Relaxed surfaces of ZrTi2 (P6/mmm)

Miller indices refer to the conventional cell with roughly a = 4.7 Å, c = 3.0 Å. A slab's termination, or an adsorbate's site, needn't be the most stable one. Unless it was free, the lattice is the bulk crystal's, which may come from another functional.

A (10-11) slab (10 Ti and 5 Zr atoms), relaxed in r2SCAN:
15
Lattice="4.7791 0 0 2.3895 5.098 0 0 0 25.4715" pbc="T T F"
Ti 4.779 4.963 7.679
Zr 4.779 1.745 7.912
Ti 2.39 3.704 8.392
Ti 2.39 1.479 9.914
Zr 4.779 3.433 10.327
Ti 4.779 0.381 10.697
Ti 2.39 3.239 12.332
Zr 2.39 0.115 12.736
Ti 4.779 2.09 13.139
Ti 2.39 4.948 14.775
Zr 2.39 1.897 15.144
Ti 4.779 3.851 15.558
Ti 4.779 1.626 17.08
Zr 2.39 3.584 17.56
Ti 2.39 0.366 17.792

A (11-20) slab (10 Ti and 5 Zr atoms, net moment 3.3 μB), relaxed in r2SCAN:
15
Lattice="2.9765 0 0 0 8.2776 0 0 0 24.5582" pbc="T T F"
Zr 0 0.048 7.649
Ti 1.488 2.761 7.589
Ti 1.488 5.508 7.594
Ti 1.488 1.36 9.882
Zr 0 4.113 9.86
Ti 1.488 6.908 9.853
Zr 0 0 12.279
Ti 1.488 2.764 12.279
Ti 1.488 5.505 12.279
Ti 1.488 1.36 14.676
Zr 0 4.113 14.698
Ti 1.488 6.908 14.705
Zr 0 0.048 16.909
Ti 1.488 2.761 16.969
Ti 1.488 5.508 16.964

A (0001) slab (8 Ti and 4 Zr atoms), relaxed in r2SCAN with the first 6 atoms held:
12
Lattice="4.7791 0 0 -2.3895 4.1388 0 0 0 25.4178" pbc="T T F"
Ti 2.39 1.38 10.477
Ti 0 2.759 10.477
Zr 0 0 11.965
Ti 2.39 1.38 13.453
Ti 0 2.759 13.453
Zr 0 0 14.941
Ti 2.39 1.38 7.747
Ti 0 2.759 7.748
Zr 0 0 8.913
Ti 2.39 1.38 16.419
Ti 0 2.759 16.419
Zr 0 0 17.843

A (20-21) slab (14 Ti and 7 Zr atoms), relaxed in r2SCAN:
21
Lattice="4.7791 0 0 2.3895 7.2504 0 0 0 25.761" pbc="T T F"
Ti 2.39 7.125 7.72
Zr 4.779 4.75 7.873
Ti 2.39 2.757 8.155
Ti 4.779 2.135 9.36
Zr 2.39 0.011 9.487
Ti 2.39 5.235 9.676
Ti 4.779 4.541 10.89
Zr 2.39 2.444 11.274
Ti 4.779 0.441 11.418
Ti 4.779 6.944 12.605
Zr 2.39 4.969 12.881
Ti 4.779 2.994 13.156
Ti 2.39 2.246 14.344
Zr 4.779 0.243 14.488
Ti 4.779 5.396 14.872
Ti 2.39 4.703 16.086
Zr 4.779 2.676 16.274
Ti 2.39 0.552 16.401
Ti 2.39 7.181 17.607
Zr 4.779 5.187 17.889
Ti 2.39 2.812 18.042

A (11-22) slab (18 Ti and 9 Zr atoms, net moment 1 μB), relaxed in r2SCAN:
27
Lattice="5.6302 0 0 0 8.2776 0 0 0 25.1062" pbc="T T F"
Zr 0.017 8.249 7.57
Ti 2.906 1.304 7.69
Ti 2.897 6.917 7.67
Zr 3.558 4.159 8.731
Ti 0.756 2.692 8.842
Ti 0.772 5.589 8.855
Zr 1.523 0.015 10.049
Ti 4.379 1.377 10.033
Ti 4.377 6.915 10.024
Ti 2.375 2.79 11.268
Zr 5.159 4.137 11.273
Ti 2.372 5.499 11.278
Zr 3.147 0.02 12.553
Ti 0.332 1.407 12.553
Ti 0.332 6.89 12.553
Ti 3.919 2.79 13.838
Zr 1.135 4.137 13.834
Ti 3.923 5.499 13.828
Zr 4.771 0.015 15.057
Ti 1.916 1.377 15.074
Ti 1.918 6.915 15.082
Ti 5.539 2.692 16.264
Ti 5.522 5.589 16.252
Zr 2.737 4.159 16.376
Ti 3.388 1.304 17.417
Ti 3.398 6.917 17.437
Zr 0.647 8.249 17.536

A (11-21) slab (24 Ti and 12 Zr atoms), relaxed in r2SCAN:
36
Lattice="5.6302 0 0 0.9094 11.2237 0 0 0 26.1803" pbc="T T F"
Zr 5.513 0.062 7.732
Ti 2.782 0.97 8.6
Ti 4.871 2.874 8.598
Ti 3.302 6.528 8.571
Ti 5.49 8.452 8.571
Zr 2.572 9.495 9.281
Zr 1.996 3.932 9.372
Ti 0.765 1.168 10.327
Ti 4.812 4.919 10.333
Ti 1.25 6.786 10.342
Ti 5.363 10.511 10.329
Zr 4.078 7.807 11.185
Zr 3.547 2.227 11.266
Ti 0.775 3.233 12.132
Ti 2.801 5.086 12.128
Ti 1.272 8.823 12.16
Ti 3.27 10.685 12.152
Zr 5.184 0.491 13.094
Zr 5.623 6.106 13.085
Ti 4.401 3.364 14.047
Ti 2.817 7.136 14.026
Ti 4.814 8.997 14.019
Ti 2.375 1.511 14.05
Zr 1.63 4.37 14.913
Zr 2.008 10.013 14.993
Ti 0.365 1.678 15.846
Ti 0.723 7.31 15.85
Ti 4.836 11.035 15.836
Ti 4.411 5.429 15.851
Zr 3.18 2.665 16.807
Zr 3.513 8.325 16.898
Ti 1.875 0.069 17.608
Ti 0.305 3.723 17.581
Ti 2.394 5.627 17.579
Ti 6.226 9.369 17.607
Zr 5.293 6.535 18.446

A (10-12) slab (32 Ti and 16 Zr atoms, net moment 1.3 μB), relaxed in r2SCAN:
48
Lattice="4.7791 0 0 0 17.593 0 0 0 26.2038" pbc="T T F"
Zr 0 17.312 7.739
Ti 0 3 8.186
Ti 0 12.354 8.196
Ti 2.39 1.698 8.553
Ti 2.39 10.83 8.568
Zr 2.39 13.961 8.768
Zr 2.39 4.766 8.975
Ti 2.39 7.94 9.509
Ti 2.39 16.873 9.515
Ti 0 6.6 9.919
Ti 0 15.479 9.905
Zr 0 9.809 10.116
Zr 0 0.956 10.384
Ti 0 4.086 10.811
Ti 0 12.9 10.756
Ti 2.39 11.651 11.117
Ti 2.39 2.78 11.297
Zr 2.39 5.841 11.713
Zr 2.39 14.732 11.685
Ti 2.39 9.015 12.076
Ti 2.39 0.243 12.301
Ti 0 7.704 12.548
Ti 0 16.51 12.697
Zr 0 10.764 13.005
Zr 0 2.063 13.197
Ti 0 13.911 13.5
Ti 0 5.121 13.656
Ti 2.39 12.583 13.899
Ti 2.39 3.809 14.137
Zr 2.39 6.984 14.491
Zr 2.39 15.674 14.508
Ti 2.39 10.046 14.912
Ti 2.39 1.159 15.079
Ti 0 8.743 15.392
Ti 0 17.513 15.445
Zr 0 11.883 15.815
Zr 0 3.017 16.084
Ti 0 6.227 16.286
Ti 0 14.953 16.307
Ti 2.39 4.896 16.711
Ti 2.39 13.555 16.689
Zr 2.39 8.06 17.232
Zr 2.39 16.439 17.452
Ti 2.39 1.968 17.607
Ti 2.39 11.133 17.64
Ti 0 0.483 18.014
Ti 0 9.837 18.008
Zr 0 13.107 18.464

A (30-31) slab (36 Ti and 18 Zr atoms), relaxed in r2SCAN:
54
Lattice="4.7791 0 0 0 19.6842 0 0 0 26.2652" pbc="T T F"
Zr 0 19.454 7.705
Ti 0 7.602 8.236
Ti 2.39 5.043 8.259
Ti 0 14.745 8.311
Ti 2.39 17.594 8.306
Zr 0 2.588 8.812
Zr 2.39 12.41 8.827
Ti 2.39 0.661 9.326
Ti 0 10.496 9.443
Ti 2.39 7.434 9.52
Ti 0 17.205 9.575
Zr 0 5.373 10.045
Zr 2.39 15.159 10.043
Ti 2.39 3.445 10.532
Ti 0 13.203 10.533
Ti 0 0.236 10.586
Ti 2.39 10.063 10.691
Zr 0 8.114 11.246
Zr 2.39 17.881 11.383
Ti 0 2.882 11.86
Ti 2.39 6.16 11.879
Ti 2.39 12.695 11.859
Ti 0 15.909 11.871
Zr 2.39 0.961 12.545
Zr 0 10.764 12.601
Ti 0 5.609 13.138
Ti 2.39 8.858 13.135
Ti 0 18.766 13.104
Ti 2.39 15.383 13.16
Zr 2.39 3.702 13.664
Zr 0 13.504 13.722
Ti 0 1.77 14.408
Ti 0 8.308 14.391
Ti 2.39 11.582 14.409
Ti 2.39 18.24 14.393
Zr 0 16.268 14.881
Zr 2.39 6.351 15.023
Ti 0 4.401 15.58
Ti 2.39 1.26 15.733
Ti 0 11.018 15.736
Ti 2.39 14.23 15.681
Zr 2.39 9.088 16.231
Zr 0 18.989 16.221
Ti 0 7.029 16.749
Ti 2.39 16.944 16.69
Ti 2.39 3.965 16.822
Ti 0 13.805 16.941
Zr 0 2.053 17.44
Zr 2.39 11.878 17.455
Ti 2.39 6.839 18.03
Ti 0 9.419 18.014
Ti 0 16.554 17.958
Ti 2.39 19.406 17.953
Zr 2.39 14.696 18.562

A (21-31) slab (16 Ti and 8 Zr atoms), relaxed in r2SCAN:
24
Lattice="5.6302 0 0 1.1189 7.5516 0 0 0 25.1547" pbc="T T F"
Ti 3.782 6.901 7.682
Zr 1.43 2.049 7.884
Ti 6.097 5.121 8.13
Ti 4.365 1.312 8.904
Zr 3.212 4.181 9.082
Ti 1.895 7.122 9.454
Ti 6.002 3.457 10.25
Zr 4.738 6.319 10.497
Ti 2.379 1.682 10.685
Ti 1.93 5.561 11.649
Zr 5.164 0.898 11.909
Ti 3.944 3.772 12.112
Ti 2.351 0.144 13.042
Zr 1.131 3.018 13.244
Ti 5.484 5.906 13.505
Ti 3.916 2.234 14.469
Zr 2.675 5.149 14.656
Ti 0.293 0.459 14.903
Ti 5.519 4.345 15.702
Zr 4.201 7.287 16.072
Ti 1.93 2.604 16.249
Ti 1.319 6.35 17.023
Zr 4.865 1.868 17.271
Ti 3.63 4.568 17.471

A (21-30) slab (14 Ti and 7 Zr atoms, net moment 0.8 μB), relaxed in r2SCAN with the first 7 atoms held:
21
Lattice="2.9765 0 0 0 12.6443 0 0 0 25.4288" pbc="T T F"
Ti 1.488 3.613 11.15
Zr 0 0.903 11.672
Ti 1.488 10.838 12.193
Ti 1.488 8.128 12.714
Zr 0 5.419 13.236
Ti 1.488 2.709 13.757
Ti 1.488 0 14.279
Ti 1.488 9.989 7.691
Ti 1.488 7.258 8.119
Zr 0 4.507 8.701
Ti 1.488 1.808 9.146
Ti 1.488 11.792 9.66
Zr 0 9.096 10.075
Ti 1.488 6.307 10.596
Zr 0 9.929 14.835
Ti 1.488 7.185 15.338
Ti 1.488 4.497 15.749
Zr 0 1.8 16.238
Ti 1.488 11.715 16.729
Ti 1.488 8.931 17.324
Zr 0 6.236 17.644
